Relaxed structures: MoSi2 on Si(111), with segregated Sb

The contact is strained to fit the semiconductor's face, in one or more orientations, and the learned potential PET-MAD chose the terminations. DFT then relaxed each cell, with the semiconductor's middle held.

A periodic cell with two interfaces (Mo18Sb2Si98), relaxed in r2SCAN:
118
Lattice="7.6929 0 0 -3.8464 6.6622 0 0.3229 2.0699 39.2154" pbc="T T T"
Si 1.923 3.331 1.178
Si 5.77 3.331 1.178
Si 0 6.662 1.178
Si 3.846 6.662 1.178
Si 1.923 1.11 1.963
Si 5.77 1.11 1.963
Si 0 4.441 1.963
Si 3.846 4.441 1.963
Si 1.923 1.11 4.318
Si 5.77 1.11 4.318
Si 0 4.441 4.318
Si 3.846 4.441 4.318
Si 0 2.221 5.104
Si 3.846 2.221 5.104
Si -1.923 5.552 5.104
Si 1.923 5.552 5.104
Si 0.047 2.186 7.472
Si 3.849 2.245 7.463
Si -1.94 5.524 7.464
Si 1.878 5.575 7.457
Si 5.823 3.289 8.234
Si -0.06 6.695 8.239
Si 1.937 3.374 8.259
Si 3.822 6.614 8.257
Si 2.009 3.386 10.61
Si 3.881 6.548 10.606
Si -0.201 6.804 10.58
Sb 6.032 3.168 10.938
Si 1.714 1.248 11.54
Si 3.914 4.392 11.588
Si 0.417 4.804 11.631
Si 1.868 7.197 11.638
Si 3.662 1.606 13.93
Si 6.284 1.597 13.888
Si -0.181 3.78 13.906
Si 2.402 3.769 13.939
Si -1.458 6.023 13.905
Mo 1.127 6.021 13.902
Si 3.696 6.057 13.916
Mo 1.139 1.576 14.017
Mo 4.931 3.824 13.956
Si 0.487 2.698 16.203
Mo 3.051 2.704 16.218
Si 5.6 2.706 16.191
Mo -0.794 4.918 16.189
Si 1.762 4.939 16.167
Si 4.333 4.913 16.166
Si -2.085 7.147 16.178
Si 0.484 7.128 16.174
Mo 3.034 7.146 16.198
Mo 1.123 1.589 18.472
Si 3.683 1.6 18.471
Si 6.258 1.579 18.468
Si -0.165 3.821 18.47
Si 2.411 3.8 18.47
Mo 4.973 3.813 18.467
Si -1.434 6.019 18.466
Mo 1.122 6.031 18.472
Si 3.681 6.043 18.465
Mo 3.05 2.701 20.744
Si 5.606 2.712 20.749
Mo -0.802 4.918 20.749
Si 1.761 4.931 20.746
Si 4.337 4.91 20.745
Si 0.488 7.131 20.744
Mo 3.049 7.143 20.743
Si -2.086 7.152 20.747
Si 0.49 2.688 20.75
Mo 1.137 1.585 23.017
Si 3.686 1.603 23.041
Si 6.256 1.584 23.037
Si -0.162 3.818 23.05
Si 2.409 3.792 23.048
Mo 4.965 3.813 23.026
Si -1.43 6.026 23.025
Mo 1.119 6.027 22.998
Si 3.683 6.033 23.013
Mo 3.032 7.156 25.198
Si 0.474 2.676 25.303
Mo 3.043 2.711 25.314
Si 5.628 2.709 25.309
Mo -0.761 4.908 25.26
Si 1.769 4.963 25.274
Si 4.351 4.952 25.311
Si -2.114 7.136 25.327
Si 0.509 7.126 25.287
Si 2.304 1.535 27.577
Si 3.754 3.924 27.585
Si 0.259 4.334 27.626
Si 2.457 7.478 27.676
Sb -1.86 5.561 28.268
Si 4.373 1.924 28.635
Si 0.29 2.178 28.61
Si 2.162 5.341 28.608
Si 4.231 2.036 30.977
Si 0.348 2.116 30.959
Si -1.652 5.443 30.978
Si 2.233 5.357 30.958
Si 4.124 6.545 31.742
Si 2.293 3.155 31.759
Si 6.11 3.209 31.751
Si 0.321 6.486 31.752
Si 2.246 3.18 34.112
Si 6.093 3.18 34.112
Si 0.323 6.511 34.112
Si 4.169 6.511 34.112
Si 0.323 4.291 34.897
Si 4.169 4.291 34.897
Si -1.6 7.622 34.897
Si 2.246 7.622 34.897
Si 0.323 4.291 37.252
Si 4.169 4.291 37.252
Si -1.6 7.622 37.252
Si 2.246 7.622 37.252
Si 0.323 2.07 38.038
Si 4.169 2.07 38.038
Si -1.6 5.401 38.038
Si 2.246 5.401 38.038

A periodic cell with two interfaces (Mo24Sb2Si126), relaxed in r2SCAN:
152
Lattice="0 6.6622 0 -9.6161 -3.3311 0 -0.985 0.7896 41.7673" pbc="T T T"
Si -7.693 0 1.178
Si -3.846 0 1.178
Si -9.616 3.331 1.178
Si -5.77 3.331 1.178
Si -1.923 3.331 1.178
Si -7.693 -2.221 1.963
Si -9.616 1.11 1.963
Si -5.77 1.11 1.963
Si -1.923 1.11 1.963
Si -3.846 4.442 1.963
Si -7.693 -2.221 4.318
Si -9.616 1.11 4.318
Si -5.77 1.11 4.318
Si -1.923 1.11 4.318
Si -3.846 4.441 4.318
Si -9.616 -1.11 5.104
Si -5.77 -1.11 5.104
Si -7.693 2.221 5.104
Si -3.846 2.221 5.104
Si -1.923 5.552 5.104
Si -9.61 -1.132 7.455
Si -5.774 -1.133 7.455
Si -7.706 2.209 7.474
Si -3.842 2.208 7.472
Si -1.939 5.531 7.455
Si -7.688 -0.022 8.236
Si -3.859 -0.021 8.237
Si -9.65 3.309 8.247
Si -1.899 3.31 8.246
Si -5.773 3.309 8.261
Si -7.682 0.001 10.588
Si -3.868 0.002 10.589
Si -9.696 3.328 10.612
Si -5.777 3.343 10.64
Si -1.857 3.328 10.609
Si -7.814 -2.207 11.431
Si -9.54 1.127 11.441
Si -5.776 1.106 11.429
Si -2.012 1.13 11.445
Si -3.736 4.456 11.43
Sb -5.788 4.644 13.527
Si -8.821 -2.115 13.756
Si -9.018 1.217 13.777
Si -5.787 1.174 13.808
Si -2.541 1.228 13.778
Si -2.738 4.536 13.759
Mo -0.98 2.89 15.045
Mo -0.97 6.219 15.049
Mo -7.411 -0.386 15.13
Mo -4.154 -0.384 15.132
Mo -7.386 2.837 15.1
Mo -4.184 2.838 15.097
Si -9.013 -2.115 16.311
Si -8.991 1.23 16.339
Si -2.577 1.234 16.338
Si -2.554 4.546 16.311
Si -5.783 4.563 16.346
Si -5.783 1.211 16.374
Si -0.973 2.888 17.634
Si -0.978 6.219 17.634
Si -7.395 -0.448 17.664
Si -4.175 -0.448 17.663
Si -7.39 2.893 17.656
Si -4.174 2.894 17.655
Mo -8.992 -2.11 18.935
Mo -8.998 1.224 18.939
Mo -2.569 1.221 18.939
Mo -5.783 4.551 18.943
Mo -2.576 4.554 18.935
Mo -5.784 1.226 18.951
Si -7.388 -0.445 20.212
Si -4.175 -0.444 20.213
Si -7.392 2.887 20.213
Si -4.181 2.885 20.212
Si -0.976 2.886 20.205
Si -0.977 6.219 20.207
Si -8.985 -2.111 21.555
Si -8.989 1.221 21.557
Si -5.784 1.221 21.563
Si -2.579 1.222 21.556
Si -5.783 4.551 21.562
Si -2.585 4.552 21.555
Mo -7.378 -0.447 22.829
Mo -4.184 -0.445 22.833
Mo -7.385 2.887 22.833
Mo -4.19 2.887 22.829
Mo -0.976 2.882 22.817
Mo -0.977 6.22 22.825
Si -8.986 -2.115 24.113
Si -8.981 1.225 24.105
Si -5.786 1.22 24.134
Si -2.585 1.214 24.113
Si -5.782 4.552 24.135
Si -2.585 4.556 24.105
Si -7.385 -0.451 25.429
Si -4.182 2.877 25.429
Si -0.976 2.9 25.394
Si -0.976 6.21 25.422
Si -4.206 -0.436 25.457
Si -7.363 2.894 25.457
Mo -8.965 1.167 26.638
Mo -2.606 4.495 26.636
Mo -8.99 -2.057 26.669
Mo -5.78 1.222 26.723
Mo -2.576 1.273 26.671
Mo -5.79 4.554 26.719
Si -7.357 -0.436 27.991
Si -4.021 -0.424 28.01
Si -7.553 2.896 28.012
Si -4.218 2.884 27.99
Si -0.973 2.938 27.96
Sb -0.974 6.131 28.24
Si -6.832 -0.342 30.327
Si -8.558 2.992 30.336
Si -4.745 2.987 30.322
Si -0.98 3.01 30.339
Si -3.02 6.323 30.339
Si -0.979 0.773 31.128
Si -8.69 0.785 31.179
Si -4.899 0.789 31.159
Si -6.676 4.121 31.156
Si -2.888 4.115 31.178
Si -8.684 0.808 33.531
Si -4.856 0.809 33.522
Si -0.983 0.809 33.507
Si -6.722 4.14 33.521
Si -2.896 4.14 33.53
Si -8.665 -1.422 34.294
Si -6.762 1.919 34.313
Si -2.913 1.91 34.295
Si -4.816 5.25 34.313
Si -0.981 5.252 34.312
Si -8.678 -1.431 36.664
Si -6.755 1.9 36.664
Si -2.908 1.9 36.664
Si -4.831 5.231 36.664
Si -0.985 5.231 36.664
Si -6.755 -0.321 37.449
Si -8.678 3.01 37.449
Si -4.831 3.01 37.449
Si -0.985 3.01 37.449
Si -2.908 6.341 37.449
Si -6.755 -0.321 39.804
Si -8.678 3.01 39.804
Si -4.831 3.01 39.804
Si -0.985 3.01 39.804
Si -2.908 6.341 39.804
Si -8.678 0.79 40.59
Si -4.831 0.79 40.59
Si -0.985 0.79 40.59
Si -6.755 4.121 40.59
Si -2.908 4.121 40.59

A periodic cell with two interfaces (Mo18Sb2Si114), relaxed in r2SCAN:
134
Lattice="0 6.6622 0 -9.6161 -3.3311 0 -2.7621 -2.1807 37.3367" pbc="T T T"
Si -9.616 -3.331 1.178
Si -7.693 0 1.178
Si -3.846 0 1.178
Si -5.77 3.331 1.178
Si -1.923 3.331 1.178
Si -7.693 -2.221 1.963
Si -9.616 1.11 1.963
Si -5.77 1.11 1.963
Si -1.923 1.11 1.963
Si -3.846 4.441 1.963
Si -7.693 -2.221 4.318
Si -9.616 1.11 4.318
Si -5.77 1.11 4.318
Si -1.923 1.11 4.318
Si -3.846 4.441 4.318
Si -9.616 -1.11 5.104
Si -5.77 -1.11 5.104
Si -7.693 2.221 5.104
Si -3.846 2.221 5.104
Si -1.923 5.552 5.104
Si -5.772 -1.164 7.438
Si -7.744 2.221 7.424
Si -9.642 -1.158 7.459
Si -3.931 2.18 7.485
Si -1.9 5.598 7.54
Si -7.707 -0.021 8.093
Si -1.974 3.313 8.123
Si -3.888 -0.035 8.316
Si -5.874 3.27 8.318
Si -9.548 -3.306 8.424
Si -6.988 -0.039 10.252
Si -4.654 0.236 10.555
Si -6.428 3.092 10.691
Sb -2.133 3.519 10.676
Si -9.03 -2.941 10.814
Si -8.197 1.365 11.598
Si -4.843 -2.006 11.657
Si -1.722 1.073 11.657
Mo -7.325 -1.494 12.261
Mo -10.499 2.04 12.33
Mo -4.115 2.074 12.264
Si -9.656 -0.468 12.897
Si -3.272 -0.435 12.881
Si -6.484 2.812 13.049
Si -8.923 -2.993 13.546
Si -5.729 0.32 13.462
Si -2.495 3.682 13.578
Mo -4.907 -2.132 14.17
Mo -8.097 1.191 14.184
Mo -1.69 1.204 14.179
Si -7.316 -1.28 14.825
Si -10.501 2.038 14.835
Si -4.108 2.035 14.802
Si -9.732 -0.484 15.49
Si -3.314 -0.484 15.479
Si -6.522 2.841 15.545
Mo -5.708 0.361 16.128
Mo -8.917 -2.968 16.152
Mo -2.512 3.698 16.151
Si -4.895 -2.1 16.781
Si -8.111 1.22 16.787
Si -1.687 1.23 16.791
Si -7.332 -1.312 17.434
Si -10.536 2.017 17.439
Si -4.118 2.016 17.425
Mo -9.718 -0.451 18.076
Mo -3.303 -0.455 18.072
Mo -6.518 2.88 18.099
Si -8.91 -2.934 18.73
Si -5.703 0.405 18.713
Si -2.485 3.727 18.747
Si -4.925 -2.146 19.36
Si -8.117 1.2 19.402
Si -1.713 1.215 19.406
Mo -7.322 -1.269 20.047
Mo -4.125 2.039 20.039
Mo -10.515 2.061 20.049
Si -3.302 -0.435 20.634
Si -9.716 -0.44 20.685
Si -6.52 2.913 20.724
Si -8.959 -2.912 21.324
Si -5.701 0.355 21.289
Si -2.492 3.736 21.372
Mo -4.908 -2.068 21.882
Mo -1.721 1.256 21.911
Mo -8.152 1.174 21.965
Si -4.04 2.113 22.528
Si -7.316 -1.289 22.577
Si -10.489 2.147 22.589
Si -10.247 -0.155 23.315
Si -7.901 -3.511 23.613
Sb -3.358 -0.436 23.562
Si -6.277 1.015 23.673
Si -5.486 3.297 23.969
Si -10.389 0.055 25.739
Si -8.498 -3.275 25.892
Si -6.517 0.141 25.91
Si -2.805 0.036 26.062
Si -4.677 3.388 26.118
Si -10.431 -2.144 26.611
Si -6.614 -2.112 26.747
Si -8.507 1.163 26.674
Si -2.674 4.454 26.717
Si -4.675 1.174 26.884
Si -10.446 -2.176 29.015
Si -8.522 1.156 29.049
Si -6.622 -2.129 29.102
Si -2.726 4.47 29.083
Si -4.675 1.16 29.195
Si -10.434 -4.389 29.858
Si -8.549 -1.053 29.873
Si -4.664 -1.084 29.884
Si -6.62 2.286 29.873
Si -2.726 2.259 29.885
Si -10.455 -4.401 32.233
Si -8.532 -1.07 32.233
Si -4.685 -1.07 32.233
Si -6.609 2.261 32.233
Si -2.762 2.261 32.233
Si -8.532 -3.291 33.018
Si -10.455 0.04 33.018
Si -6.609 0.04 33.018
Si -2.762 0.04 33.018
Si -4.685 3.371 33.018
Si -8.532 -3.291 35.374
Si -10.455 0.04 35.374
Si -6.609 0.04 35.374
Si -2.762 0.04 35.374
Si -4.685 3.371 35.374
Si -10.455 -2.181 36.159
Si -6.609 -2.181 36.159
Si -8.532 1.15 36.159
Si -4.685 1.15 36.159
Si -2.762 4.481 36.159

A periodic cell with two interfaces (Mo18Sb2Si114), relaxed in r2SCAN:
134
Lattice="0 6.6622 0 -9.6161 -3.3311 0 1.617 -2.3197 37.3486" pbc="T T T"
Si -7.693 0 1.178
Si -3.846 0 1.178
Si 0 0 1.178
Si -5.77 3.331 1.178
Si -1.923 3.331 1.178
Si -7.693 -2.221 1.963
Si -5.77 1.11 1.963
Si -1.923 1.11 1.963
Si -3.846 4.441 1.963
Si 0 4.441 1.963
Si -7.693 -2.221 4.318
Si -5.77 1.11 4.318
Si -1.923 1.11 4.318
Si -3.846 4.441 4.318
Si 0 4.441 4.318
Si -5.77 -1.11 5.104
Si -7.693 2.221 5.104
Si -3.846 2.221 5.104
Si 0 2.221 5.104
Si -1.923 5.552 5.104
Si -1.898 -1.076 7.437
Si -3.862 2.231 7.386
Si -5.688 -1.101 7.506
Si 0.011 2.139 7.512
Si -7.711 2.252 7.513
Si -7.655 -0.007 8.15
Si -1.928 3.34 8.084
Si -3.75 0.078 8.322
Si -5.742 3.321 8.299
Si -0.044 -0.084 8.45
Si -2.655 3.355 10.259
Si -3.498 0.975 10.581
Si -5.032 3.109 10.56
Sb -7.344 -0.28 10.688
Si -0.437 -0.507 10.863
Si -4.495 -1.311 11.624
Si -1.31 2.006 11.664
Si -7.807 2.184 11.677
Mo -8.613 -2.097 12.332
Mo -5.413 1.236 12.263
Mo -2.116 4.633 12.323
Si -6.212 -2.922 12.899
Si -2.939 0.384 12.919
Si 0.216 3.731 12.916
Si -3.76 2.933 13.49
Si -6.975 -0.418 13.595
Si -0.554 -0.413 13.561
Mo -4.573 -1.255 14.157
Mo -7.777 2.067 14.194
Mo -1.375 2.064 14.202
Si -8.593 -2.107 14.846
Si -5.367 1.222 14.82
Si -2.174 4.536 14.859
Si -6.157 -2.924 15.501
Si -2.956 0.419 15.504
Si 0.252 3.74 15.499
Mo -3.77 2.898 16.131
Mo -6.966 -0.443 16.158
Mo -0.557 -0.444 16.157
Si -4.577 -1.305 16.788
Si -7.786 2.024 16.797
Si -1.373 2.026 16.796
Si -8.56 -2.098 17.447
Si -5.349 1.235 17.444
Si -2.149 4.568 17.445
Mo -6.162 -2.961 18.103
Mo -2.964 0.373 18.077
Mo 0.242 3.707 18.083
Si -6.976 -0.489 18.736
Si -3.776 2.854 18.732
Si -0.576 -0.478 18.753
Si -4.563 -1.282 19.414
Si -1.352 2.033 19.409
Si -7.758 2.066 19.366
Mo -8.555 -2.123 20.047
Mo -2.166 -2.139 20.047
Mo -5.353 1.193 20.061
Si 0.237 3.679 20.646
Si -6.162 -2.991 20.737
Si -2.964 0.365 20.683
Si -6.981 -0.439 21.314
Si -3.718 2.836 21.339
Si -0.573 -0.482 21.381
Mo -7.775 1.982 21.885
Mo -1.34 2 21.909
Mo -4.519 -1.253 21.973
Si -8.636 -2.188 22.556
Si -2.194 -2.213 22.58
Si -5.374 1.218 22.59
Si -2.439 0.103 23.304
Si -4.815 -3.195 23.645
Sb 0.222 3.743 23.573
Si -6.433 -1.094 23.669
Si -7.199 -3.415 23.97
Si -2.279 -0.087 25.725
Si -4.191 -3.426 25.917
Si -6.173 -0.204 25.921
Si -7.964 -3.447 26.14
Si -0.281 3.279 26.069
Si -4.197 0.971 26.606
Si -2.267 -2.274 26.661
Si -0.36 0.992 26.655
Si -6.049 -2.34 26.904
Si -7.977 0.985 26.86
Si -4.166 1 29.017
Si -0.335 1.009 29.045
Si -2.235 -2.313 29.05
Si -6.056 -2.316 29.213
Si -7.984 1 29.181
Si -8.022 -1.234 29.899
Si -4.127 -1.192 29.897
Si -0.318 -1.209 29.875
Si -6.05 2.103 29.905
Si -2.249 2.119 29.851
Si -6.076 -4.54 32.245
Si -7.999 -1.209 32.245
Si -4.153 -1.209 32.245
Si -0.306 -1.209 32.245
Si -2.229 2.122 32.245
Si -7.999 -3.43 33.03
Si -4.153 -3.43 33.03
Si -6.076 -0.099 33.03
Si -2.229 -0.099 33.03
Si -0.306 3.232 33.03
Si -7.999 -3.43 35.386
Si -4.153 -3.43 35.386
Si -6.076 -0.099 35.386
Si -2.229 -0.099 35.386
Si -0.306 3.232 35.386
Si -6.076 -2.32 36.171
Si -2.229 -2.32 36.171
Si -7.999 1.011 36.171
Si -4.153 1.011 36.171
Si -0.306 1.011 36.171
